Relaxed point defects in BeAl4GeN6 (P21)

Each is one defect in a periodic cell, named by the atoms that it adds and removes. Nearby atoms may have rearranged, and its site needn't be the most stable one. Unless it was free, the lattice is the bulk crystal's, which may come from another functional.

One N vacancy (Al64Be16Ge16N95, atomic moments summing to 0.7 μB), loosely relaxed in r2SCAN:
191
Lattice="6.1244 -9.8633 0.0009 6.1244 9.8633 0.0009 -0.0254 0 15.9261" pbc="T T T"
Be 3.815 -4.939 0.42
Ge 6.891 -4.932 0.445
N 3.782 -3.119 0.393
N 9.902 -3.12 0.381
Be 3.831 -0.361 0.436
Ge 0.77 0.001 0.439
Ge 6.913 0.018 0.437
Be 9.942 -0.005 0.422
N 9.898 1.802 0.393
Be 3.845 4.938 0.422
Ge 6.907 4.93 0.423
N 6.911 -7.956 0.454
N 6.942 -3.039 0.462
N 6.996 1.902 0.455
N 6.945 6.839 0.461
Ge 3.746 2.43 1.949
N 3.817 -5.501 2.103
Ge 9.926 -2.461 2.131
N 3.811 -0.601 2.101
N 9.941 -0.574 2.101
Be 6.887 2.473 2.138
Ge 9.915 2.476 2.137
N 3.813 4.365 2.076
Be 6.889 7.409 2.149
Be 6.889 -7.387 2.176
N 6.877 -5.605 2.168
Ge 3.803 -2.496 2.16
Be 6.902 -2.452 2.156
N 0.756 -0.672 2.163
N 6.882 -0.677 2.162
N 6.887 4.259 2.155
N 5.366 -7.973 3.007
Al 5.359 -4.95 3.026
Al 8.416 -4.964 3.017
N 2.237 -3.059 3.02
N 5.388 -3.054 3.011
N 8.368 -3.056 3.011
Al 2.269 0.007 3.028
Al 5.357 0.011 3.003
Al 8.401 -0.012 3.024
Al 11.478 -0.005 3.019
N 2.19 1.879 3.042
N 5.361 1.891 2.959
N 8.367 1.882 3.02
Al 5.347 4.9 2.996
Al 8.394 4.908 3.027
N 5.381 6.813 2.998
Al 5.355 -7.396 4.807
N 5.35 -5.511 4.814
N 8.408 -5.504 4.815
Al 2.274 -2.464 4.812
Al 5.357 -2.458 4.803
Al 8.402 -2.466 4.805
N 2.285 -0.585 4.811
N 5.346 -0.575 4.795
N 8.407 -0.581 4.812
N 11.475 -0.578 4.807
Al 2.277 2.474 4.803
Al 5.332 2.469 4.755
Al 8.394 2.468 4.811
N 5.347 4.355 4.797
N 8.409 4.351 4.816
Al 5.355 7.398 4.794
N 6.874 -7.975 5.733
Al 3.817 -4.929 5.718
Al 6.88 -4.93 5.724
N 3.818 -3.041 5.715
N 6.877 -3.043 5.722
N 9.942 -3.04 5.714
Al 0.755 0.005 5.72
Al 3.817 0.008 5.711
Al 6.873 0.006 5.714
Al 9.941 0.003 5.717
N 3.815 1.892 5.714
N 6.859 1.89 5.707
N 9.937 1.89 5.718
Al 3.82 4.934 5.712
Al 6.872 4.929 5.716
N 6.874 6.815 5.721
Al 6.88 -7.391 7.514
N 3.816 -5.506 7.508
N 6.879 -5.505 7.514
Al 3.816 -2.46 7.505
Al 6.879 -2.46 7.509
Al 9.941 -2.461 7.504
N 0.756 -0.576 7.51
N 3.817 -0.573 7.504
N 6.877 -0.573 7.506
N 9.94 -0.574 7.509
Al 3.815 2.473 7.501
Al 6.871 2.47 7.5
Al 9.939 2.47 7.506
N 3.817 4.36 7.506
N 6.877 4.356 7.507
Al 6.878 7.401 7.508
N 5.346 -7.972 8.423
Al 5.346 -4.925 8.419
Al 8.412 -4.924 8.422
N 2.286 -3.038 8.422
N 5.347 -3.039 8.421
N 8.41 -3.037 8.424
Al 2.287 0.008 8.421
Al 5.346 0.008 8.419
Al 8.407 0.008 8.421
Al 11.472 0.005 8.419
N 2.287 1.894 8.428
N 5.344 1.893 8.423
N 8.405 1.894 8.419
Al 5.347 4.937 8.419
Al 8.408 4.938 8.42
N 5.347 6.823 8.421
Al 5.351 -7.394 10.207
N 5.352 -5.509 10.209
N 8.412 -5.502 10.215
Al 2.286 -2.458 10.211
Al 5.35 -2.46 10.208
Al 8.41 -2.458 10.212
N 2.289 -0.57 10.215
N 5.35 -0.574 10.211
N 8.409 -0.57 10.215
N 11.476 -0.576 10.212
Al 2.29 2.475 10.216
Al 5.349 2.47 10.214
Al 8.407 2.473 10.209
N 5.351 4.356 10.21
N 8.412 4.361 10.211
Al 5.35 7.401 10.207
N 6.882 -7.971 11.128
Al 3.826 -4.923 11.117
Al 6.873 -4.921 11.125
N 3.819 -3.038 11.12
N 6.878 -3.037 11.125
N 9.943 -3.038 11.12
Al 0.751 0.008 11.127
Al 3.828 0.013 11.123
Al 6.872 0.014 11.133
Al 9.95 0.009 11.12
N 3.815 1.896 11.136
N 6.88 1.896 11.127
N 9.943 1.892 11.114
Al 3.829 4.941 11.12
Al 6.875 4.942 11.126
N 6.88 6.829 11.125
Al 6.865 -7.395 12.908
N 3.865 -5.505 12.912
N 6.851 -5.502 12.923
Al 3.826 -2.47 12.906
Al 6.873 -2.463 12.912
Al 9.953 -2.466 12.906
N 0.735 -0.561 12.932
N 3.859 -0.571 12.922
N 6.846 -0.571 12.931
N 9.986 -0.572 12.917
Al 3.845 2.469 12.932
Al 6.873 2.471 12.927
Al 9.948 2.463 12.898
N 3.862 4.362 12.917
N 6.856 4.368 12.92
Al 6.874 7.4 12.914
N 5.344 -8.059 13.763
Be 5.334 -4.915 13.775
Ge 8.432 -4.908 13.79
N 5.348 -3.133 13.762
N 2.29 -3.031 13.831
N 8.412 -3.031 13.828
Ge 2.311 0.018 13.805
Be 5.336 0.037 13.783
Ge 8.428 0.019 13.8
Be 11.458 0.022 13.783
N 5.359 1.796 13.764
N 8.421 1.899 13.825
Ge 8.431 4.944 13.799
Be 5.349 4.96 13.783
N 5.349 6.744 13.759
N 2.289 1.91 13.872
Be 2.036 2.57 15.433
N 5.319 4.409 15.447
Ge 5.292 -7.392 15.498
N 8.431 -5.602 15.533
N 5.291 -5.493 15.467
Be 2.275 -2.494 15.512
Ge 5.344 -2.492 15.5
Be 8.417 -2.462 15.509
N 8.448 -0.664 15.538
N 5.283 -0.577 15.486
N 11.427 -0.565 15.469
Be 8.409 2.461 15.514
N 8.463 4.279 15.54
Ge 5.332 7.393 15.501
N 2.335 -0.644 15.552
Ge 5.304 2.466 15.56

One N vacancy (Al64Be16Ge16N95, charge +2, atomic moments summing to 0.6 μB), loosely relaxed in r2SCAN:
191
Lattice="6.1244 -9.8633 0.0009 6.1244 9.8633 0.0009 -0.0254 0 15.9261" pbc="T T T"
N 6.912 -7.949 0.434
Be 3.815 -4.937 0.421
Ge 6.883 -4.926 0.441
N 3.776 -3.113 0.39
N 9.898 -3.127 0.386
Be 3.825 -0.462 0.419
Ge 0.762 0.002 0.427
Ge 6.905 -0.031 0.438
Be 9.938 -0.003 0.424
N 9.887 1.808 0.394
Be 3.813 4.952 0.413
N 6.941 -3.038 0.462
N 6.947 1.88 0.493
Ge 6.93 4.959 0.451
N 6.934 6.847 0.46
Be 6.885 -7.365 2.134
N 3.822 -5.494 2.101
Ge 9.927 -2.444 2.131
N 3.831 -0.598 2.086
N 9.946 -0.564 2.097
Ge 9.933 2.484 2.14
N 3.829 4.384 2.091
N 6.888 -5.602 2.163
Ge 3.812 -2.508 2.163
Be 6.904 -2.455 2.16
N 0.763 -0.655 2.155
N 6.894 -0.677 2.168
Ge 3.862 2.535 2.208
Be 6.933 2.487 2.172
N 6.891 4.262 2.168
Be 6.894 7.425 2.153
N 5.395 -7.965 2.994
Al 5.363 -4.947 3.031
Al 8.394 -4.928 3.032
N 2.239 -3.049 3.016
N 5.397 -3.049 3.012
N 8.374 -3.043 3.01
Al 2.29 -0.025 3.011
Al 5.372 -0.032 3.021
Al 8.414 -0.008 3.034
Al 11.484 -0.001 3.022
N 2.279 1.882 2.953
N 5.413 1.876 2.997
N 8.38 1.889 3.019
Al 8.41 4.917 3.042
Al 5.384 4.953 3.028
N 5.385 6.837 2.998
Al 5.359 -7.393 4.806
N 5.354 -5.51 4.809
N 8.416 -5.514 4.801
Al 2.277 -2.461 4.818
Al 5.361 -2.466 4.817
Al 8.406 -2.46 4.816
N 2.293 -0.573 4.794
N 5.353 -0.579 4.801
N 8.413 -0.578 4.811
N 11.478 -0.572 4.803
Al 2.289 2.473 4.81
Al 5.365 2.476 4.827
Al 8.41 2.47 4.823
N 5.354 4.355 4.798
N 8.413 4.351 4.817
Al 5.356 7.409 4.808
N 6.889 -7.979 5.704
Al 3.822 -4.929 5.725
Al 6.883 -4.932 5.727
N 3.818 -3.04 5.714
N 6.884 -3.048 5.722
N 9.945 -3.041 5.713
Al 0.759 -0.001 5.719
Al 3.823 0 5.718
Al 6.884 -0.003 5.727
Al 9.947 0.003 5.723
N 3.823 1.889 5.706
N 6.883 1.883 5.72
N 9.949 1.889 5.716
Al 3.822 4.939 5.719
Al 6.883 4.935 5.729
N 6.877 6.819 5.719
Al 6.883 -7.396 7.508
N 3.815 -5.508 7.508
N 6.881 -5.511 7.508
Al 3.815 -2.463 7.509
Al 6.88 -2.464 7.515
Al 9.94 -2.463 7.509
N 0.757 -0.576 7.503
N 3.816 -0.576 7.502
N 6.878 -0.579 7.509
N 9.939 -0.577 7.507
Al 3.815 2.47 7.508
Al 6.877 2.469 7.517
Al 9.939 2.47 7.51
N 3.816 4.355 7.502
N 6.877 4.353 7.509
Al 6.878 7.401 7.513
N 5.349 -7.976 8.414
Al 5.347 -4.929 8.416
Al 8.411 -4.927 8.422
N 2.284 -3.041 8.424
N 5.346 -3.043 8.42
N 8.41 -3.042 8.425
Al 2.286 0.003 8.42
Al 5.345 0.002 8.418
Al 8.408 0.003 8.424
Al 11.471 0.002 8.416
N 2.288 1.889 8.422
N 5.344 1.888 8.424
N 8.406 1.89 8.426
Al 5.345 4.935 8.419
Al 8.408 4.936 8.424
N 5.346 6.82 8.421
Al 5.342 -7.395 10.196
N 5.345 -5.511 10.208
N 8.407 -5.506 10.217
Al 2.281 -2.461 10.209
Al 5.345 -2.463 10.204
Al 8.406 -2.46 10.21
N 2.284 -0.573 10.216
N 5.344 -0.578 10.211
N 8.403 -0.572 10.219
N 11.47 -0.58 10.209
Al 2.283 2.472 10.208
Al 5.34 2.469 10.209
Al 8.4 2.471 10.212
N 5.345 4.352 10.21
N 8.403 4.358 10.218
Al 5.346 7.399 10.205
N 6.873 -7.977 11.116
Al 3.821 -4.924 11.112
Al 6.866 -4.921 11.115
N 3.813 -3.041 11.121
N 6.874 -3.038 11.124
N 9.939 -3.041 11.122
Al 0.743 0.003 11.117
Al 3.822 0.007 11.116
Al 6.864 0.004 11.127
Al 9.946 0.006 11.113
N 3.811 1.891 11.141
N 6.863 1.89 11.138
N 9.935 1.888 11.115
Al 3.822 4.941 11.111
Al 6.866 4.94 11.122
N 6.874 6.824 11.128
Al 6.838 -7.396 12.878
N 3.851 -5.508 12.915
N 6.841 -5.504 12.922
Al 3.817 -2.473 12.898
Al 6.865 -2.463 12.902
Al 9.945 -2.466 12.899
N 0.719 -0.564 12.93
N 3.854 -0.568 12.926
N 6.829 -0.563 12.939
N 9.977 -0.572 12.919
Al 3.807 2.476 12.914
Al 6.87 2.468 12.911
Al 9.934 2.462 12.889
N 3.857 4.362 12.922
N 6.833 4.36 12.932
Al 6.864 7.398 12.907
Be 5.33 4.969 13.749
N 5.328 -8.059 13.758
Be 5.324 -4.915 13.763
Ge 8.417 -4.9 13.775
N 5.341 -3.137 13.754
N 2.28 -3.03 13.832
N 8.404 -3.028 13.83
Ge 2.294 0.011 13.79
Be 5.322 -0.001 13.788
Ge 8.421 0.014 13.795
Be 11.447 0.022 13.774
N 5.313 1.798 13.819
N 8.401 1.901 13.838
Ge 8.421 4.948 13.791
N 5.34 6.734 13.766
N 2.265 1.908 13.854
Be 1.934 2.603 15.336
Ge 5.276 -7.387 15.482
N 8.427 -5.612 15.53
N 5.284 -5.49 15.467
Be 2.267 -2.495 15.5
Ge 5.344 -2.514 15.488
Be 8.412 -2.466 15.504
N 8.445 -0.661 15.54
N 2.327 -0.641 15.544
N 5.279 -0.59 15.483
N 11.417 -0.562 15.467
Ge 5.461 2.542 15.493
Be 8.44 2.477 15.495
N 8.448 4.276 15.541
N 5.303 4.394 15.48
Ge 5.319 7.402 15.495

One N vacancy (Al64Be16Ge16N95, charge +3), loosely relaxed in r2SCAN:
191
Lattice="6.1244 -9.8633 0.0009 6.1244 9.8633 0.0009 -0.0254 0 15.9261" pbc="T T T"
N 6.915 -7.946 0.44
Be 3.821 -4.935 0.421
Ge 6.882 -4.924 0.44
N 3.775 -3.106 0.389
N 9.903 -3.145 0.389
Be 3.819 -0.495 0.413
Ge 6.902 -0.052 0.43
Ge 0.761 0.003 0.425
Be 9.939 -0.002 0.423
N 9.892 1.809 0.394
Be 3.802 4.932 0.405
N 6.942 -3.037 0.463
N 6.946 1.872 0.497
Ge 6.951 4.989 0.465
N 6.937 6.861 0.462
Be 6.858 -7.357 2.136
N 3.816 -5.491 2.098
Ge 9.924 -2.44 2.128
N 3.821 -0.594 2.082
N 9.94 -0.562 2.093
Ge 9.925 2.487 2.141
N 3.821 4.374 2.105
N 6.883 -5.599 2.164
Ge 3.807 -2.511 2.164
Be 6.898 -2.452 2.159
N 6.887 -0.668 2.163
N 0.755 -0.649 2.154
Be 6.933 2.506 2.169
N 6.887 4.269 2.168
Be 6.891 7.435 2.156
Ge 3.812 2.594 2.465
N 5.386 -7.961 2.994
Al 5.355 -4.944 3.033
Al 8.364 -4.901 3.045
N 2.234 -3.044 3.017
N 5.394 -3.044 3.011
N 8.37 -3.032 3.009
Al 5.361 -0.051 3.02
Al 2.279 -0.049 3.02
Al 8.409 -0.005 3.032
Al 11.476 0.002 3.023
N 2.237 1.87 2.992
N 5.397 1.874 2.991
N 8.364 1.895 3.012
Al 8.412 4.921 3.049
Al 5.397 4.977 3.038
N 5.382 6.846 2.997
Al 5.349 -7.392 4.809
N 5.351 -5.509 4.808
N 8.41 -5.517 4.801
Al 2.273 -2.463 4.826
Al 5.358 -2.466 4.821
Al 8.403 -2.453 4.821
N 2.287 -0.576 4.8
N 5.348 -0.576 4.798
N 8.41 -0.575 4.806
N 11.473 -0.571 4.799
Al 8.409 2.47 4.823
N 5.35 4.35 4.794
N 8.408 4.351 4.817
Al 5.352 7.415 4.812
Al 2.256 2.474 4.867
Al 5.376 2.476 4.868
N 6.867 -7.986 5.722
Al 3.819 -4.929 5.728
Al 6.874 -4.929 5.734
N 3.815 -3.041 5.713
N 6.882 -3.048 5.72
N 9.942 -3.042 5.71
Al 0.749 -0.008 5.726
Al 3.818 -0.007 5.724
Al 6.882 -0.01 5.729
Al 9.943 0.004 5.723
N 3.816 1.888 5.706
N 6.887 1.877 5.724
N 9.943 1.889 5.712
Al 3.818 4.942 5.724
Al 6.882 4.936 5.734
N 6.871 6.817 5.719
Al 6.873 -7.397 7.521
N 3.814 -5.509 7.508
N 6.879 -5.513 7.51
Al 3.813 -2.464 7.512
Al 6.879 -2.466 7.517
Al 9.939 -2.463 7.51
N 0.754 -0.579 7.506
N 3.814 -0.577 7.504
N 6.877 -0.581 7.509
N 9.939 -0.579 7.504
Al 3.812 2.468 7.516
Al 6.881 2.467 7.522
Al 9.94 2.468 7.508
N 3.815 4.352 7.501
N 6.876 4.35 7.509
Al 6.876 7.399 7.516
N 5.343 -7.979 8.419
Al 5.345 -4.93 8.419
Al 8.409 -4.928 8.423
N 2.282 -3.043 8.423
N 5.345 -3.046 8.419
N 8.41 -3.045 8.424
Al 2.283 0 8.423
Al 5.345 -0.002 8.417
Al 8.41 -0.001 8.422
Al 11.469 -0.001 8.418
N 2.284 1.887 8.423
N 5.343 1.885 8.418
N 8.411 1.885 8.42
Al 5.344 4.935 8.418
Al 8.409 4.935 8.423
N 5.344 6.817 8.421
Al 5.343 -7.397 10.199
N 5.347 -5.514 10.21
N 8.409 -5.509 10.218
Al 2.282 -2.461 10.208
Al 5.345 -2.467 10.202
Al 8.409 -2.464 10.208
N 2.285 -0.574 10.218
N 5.344 -0.582 10.209
N 8.408 -0.578 10.216
N 11.471 -0.582 10.21
Al 2.282 2.47 10.207
Al 5.339 2.467 10.199
Al 8.412 2.47 10.197
N 5.346 4.348 10.21
N 8.405 4.354 10.218
Al 5.346 7.399 10.204
N 6.875 -7.978 11.118
Al 3.823 -4.924 11.11
Al 6.868 -4.922 11.114
N 3.814 -3.042 11.121
N 6.876 -3.04 11.124
N 9.94 -3.044 11.123
Al 0.743 0.002 11.116
Al 3.824 0.005 11.112
Al 6.868 -0.007 11.114
Al 9.948 0.003 11.111
N 3.813 1.891 11.137
N 6.873 1.879 11.104
N 9.937 1.886 11.116
Al 3.824 4.941 11.107
Al 6.868 4.943 11.113
N 6.874 6.823 11.128
Al 6.907 2.464 12.843
Al 6.842 -7.398 12.876
N 3.854 -5.509 12.917
N 6.845 -5.506 12.925
Al 3.819 -2.472 12.893
Al 6.869 -2.467 12.898
Al 9.946 -2.466 12.895
N 0.721 -0.563 12.932
N 3.86 -0.566 12.927
N 6.835 -0.567 12.934
N 9.981 -0.573 12.92
Al 3.805 2.48 12.901
Al 9.944 2.461 12.885
N 3.863 4.362 12.925
N 6.837 4.353 12.929
Al 6.867 7.401 12.903
Be 5.331 4.986 13.723
N 5.334 -8.06 13.762
Be 5.328 -4.915 13.761
Ge 8.42 -4.901 13.773
N 5.343 -3.139 13.751
N 2.281 -3.029 13.832
N 8.408 -3.03 13.832
Ge 2.297 0.011 13.786
Be 5.331 -0.022 13.776
Ge 8.425 0.008 13.79
Be 11.45 0.02 13.773
N 5.339 1.79 13.771
N 8.402 1.902 13.833
Ge 8.427 4.953 13.784
N 5.343 6.736 13.766
N 2.275 1.909 13.858
Be 1.911 2.609 15.323
Ge 5.679 2.609 15.33
Ge 5.28 -7.386 15.482
N 8.428 -5.618 15.532
N 5.284 -5.489 15.469
Be 2.269 -2.49 15.494
Ge 5.345 -2.521 15.481
Be 8.414 -2.473 15.501
N 8.446 -0.663 15.538
N 2.324 -0.637 15.541
N 5.277 -0.591 15.477
N 11.414 -0.563 15.469
Be 8.481 2.48 15.485
N 8.446 4.277 15.539
N 5.318 4.389 15.481
Ge 5.317 7.403 15.493

One N vacancy (Al64Be16Ge16N95, charge +3), relaxed in HSE06:
191
Lattice="6.1244 -9.8633 0.0009 6.1244 9.8633 0.0009 -0.0254 0 15.9261" pbc="T T T"
N 6.91 -7.949 0.432
Be 3.819 -4.936 0.419
Ge 6.881 -4.924 0.436
N 3.778 -3.107 0.388
N 9.906 -3.147 0.388
Be 3.816 -0.512 0.408
Ge 6.9 -0.053 0.426
Ge 0.762 0.002 0.422
Be 9.937 -0.003 0.42
N 9.894 1.81 0.393
Be 3.799 4.93 0.402
N 6.937 -3.04 0.459
N 6.942 1.867 0.497
Ge 6.952 4.993 0.465
N 6.933 6.86 0.458
Be 6.855 -7.355 2.129
N 3.815 -5.496 2.093
Ge 9.922 -2.439 2.122
N 0.754 -0.649 2.145
N 3.819 -0.603 2.075
N 9.939 -0.566 2.088
Ge 9.922 2.487 2.134
N 3.819 4.372 2.103
N 6.882 -5.6 2.154
Ge 3.805 -2.513 2.159
Be 6.895 -2.451 2.153
N 6.883 -0.668 2.155
Be 6.931 2.51 2.165
N 6.886 4.27 2.16
Be 6.889 7.437 2.15
Ge 3.812 2.607 2.482
N 5.383 -7.957 2.981
Al 5.355 -4.945 3.027
Al 8.36 -4.893 3.036
N 2.233 -3.041 3.008
N 5.39 -3.043 3
N 8.369 -3.024 3
Al 5.358 -0.051 3.014
Al 2.278 -0.048 3.013
Al 8.406 -0.003 3.024
Al 11.476 0.004 3.016
N 2.242 1.875 2.98
N 5.388 1.877 2.981
N 8.363 1.901 3.003
Al 8.41 4.922 3.043
Al 5.397 4.982 3.032
N 5.378 6.852 2.986
Al 5.349 -7.392 4.8
N 5.349 -5.508 4.803
N 8.41 -5.517 4.792
Al 2.272 -2.463 4.819
Al 5.358 -2.467 4.813
Al 8.402 -2.449 4.814
N 2.286 -0.575 4.793
N 5.346 -0.576 4.794
N 8.41 -0.57 4.8
N 11.471 -0.566 4.795
Al 8.407 2.471 4.817
N 5.347 4.35 4.788
N 8.408 4.353 4.812
Al 5.353 7.418 4.804
Al 2.249 2.472 4.863
Al 5.379 2.475 4.864
N 6.863 -7.986 5.72
Al 3.818 -4.93 5.727
Al 6.874 -4.93 5.729
N 3.815 -3.041 5.708
N 6.882 -3.047 5.715
N 9.941 -3.041 5.702
Al 0.749 -0.009 5.723
Al 3.816 -0.009 5.721
Al 6.882 -0.01 5.726
Al 9.941 0.005 5.721
N 3.814 1.888 5.697
N 6.888 1.877 5.723
N 9.943 1.891 5.706
Al 3.816 4.942 5.72
Al 6.881 4.937 5.73
N 6.87 6.819 5.714
Al 6.871 -7.399 7.522
N 3.814 -5.51 7.508
N 6.88 -5.514 7.506
Al 3.814 -2.467 7.509
Al 6.879 -2.469 7.515
Al 9.939 -2.465 7.506
N 0.754 -0.581 7.504
N 3.813 -0.578 7.502
N 6.877 -0.582 7.506
N 9.94 -0.579 7.503
Al 3.812 2.466 7.512
Al 6.881 2.464 7.523
Al 9.941 2.467 7.505
N 6.876 4.349 7.506
N 3.814 4.351 7.497
Al 6.875 7.397 7.515
N 5.342 -7.98 8.423
Al 5.346 -4.932 8.421
Al 8.409 -4.931 8.425
N 2.282 -3.043 8.424
N 5.345 -3.047 8.422
N 8.411 -3.046 8.423
Al 2.283 -0.002 8.426
Al 5.345 -0.005 8.419
Al 8.41 -0.004 8.424
Al 11.469 -0.003 8.421
N 2.285 1.887 8.424
N 5.341 1.883 8.419
N 8.412 1.884 8.419
Al 5.345 4.932 8.419
Al 8.408 4.934 8.426
N 5.344 6.816 8.423
Al 5.343 -7.398 10.204
N 5.348 -5.513 10.215
N 8.41 -5.508 10.223
Al 2.283 -2.462 10.21
Al 5.345 -2.468 10.206
Al 8.41 -2.465 10.209
N 2.286 -0.574 10.225
N 5.344 -0.582 10.214
N 8.41 -0.578 10.222
N 11.473 -0.581 10.216
Al 2.284 2.469 10.21
Al 5.338 2.466 10.201
Al 8.415 2.468 10.196
N 5.347 4.348 10.214
N 8.406 4.355 10.224
Al 5.346 7.398 10.208
N 6.877 -7.977 11.123
Al 3.825 -4.924 11.117
Al 6.869 -4.922 11.122
N 3.813 -3.04 11.128
N 6.878 -3.039 11.127
N 9.94 -3.042 11.13
Al 0.745 0.002 11.125
Al 3.826 0.006 11.119
Al 6.869 -0.01 11.121
Al 9.949 0.003 11.119
N 3.814 1.893 11.146
N 6.875 1.877 11.101
N 9.936 1.888 11.124
Al 3.826 4.942 11.114
Al 6.869 4.944 11.12
N 6.876 6.825 11.133
Al 6.908 2.46 12.838
Al 6.844 -7.399 12.881
N 3.854 -5.507 12.927
N 6.85 -5.504 12.936
Al 3.822 -2.471 12.902
Al 6.87 -2.467 12.903
Al 9.948 -2.464 12.903
N 0.727 -0.559 12.944
N 3.861 -0.561 12.937
N 6.839 -0.563 12.945
N 9.981 -0.568 12.93
Al 3.809 2.485 12.911
Al 9.946 2.461 12.894
N 3.865 4.369 12.935
N 6.841 4.353 12.941
Al 6.868 7.403 12.909
Be 5.335 4.99 13.73
N 5.337 -8.061 13.771
Be 5.33 -4.916 13.766
Ge 8.422 -4.9 13.778
N 5.345 -3.142 13.76
N 2.281 -3.035 13.837
N 8.408 -3.034 13.837
Ge 2.301 0.01 13.792
Be 5.334 -0.023 13.781
Ge 8.427 0.007 13.797
Be 11.452 0.02 13.779
N 5.342 1.791 13.785
N 8.399 1.898 13.839
Ge 8.429 4.951 13.79
N 5.345 6.735 13.774
N 2.278 1.906 13.866
Be 1.904 2.614 15.322
Ge 5.709 2.623 15.323
Ge 5.277 -7.385 15.484
N 8.421 -5.616 15.53
N 5.286 -5.492 15.473
Be 2.269 -2.491 15.495
Ge 5.344 -2.523 15.484
Be 8.414 -2.475 15.503
N 8.441 -0.663 15.539
N 2.321 -0.639 15.542
N 5.278 -0.599 15.482
N 11.418 -0.567 15.473
Be 8.486 2.48 15.488
N 8.442 4.277 15.539
N 5.326 4.387 15.488
Ge 5.316 7.403 15.495
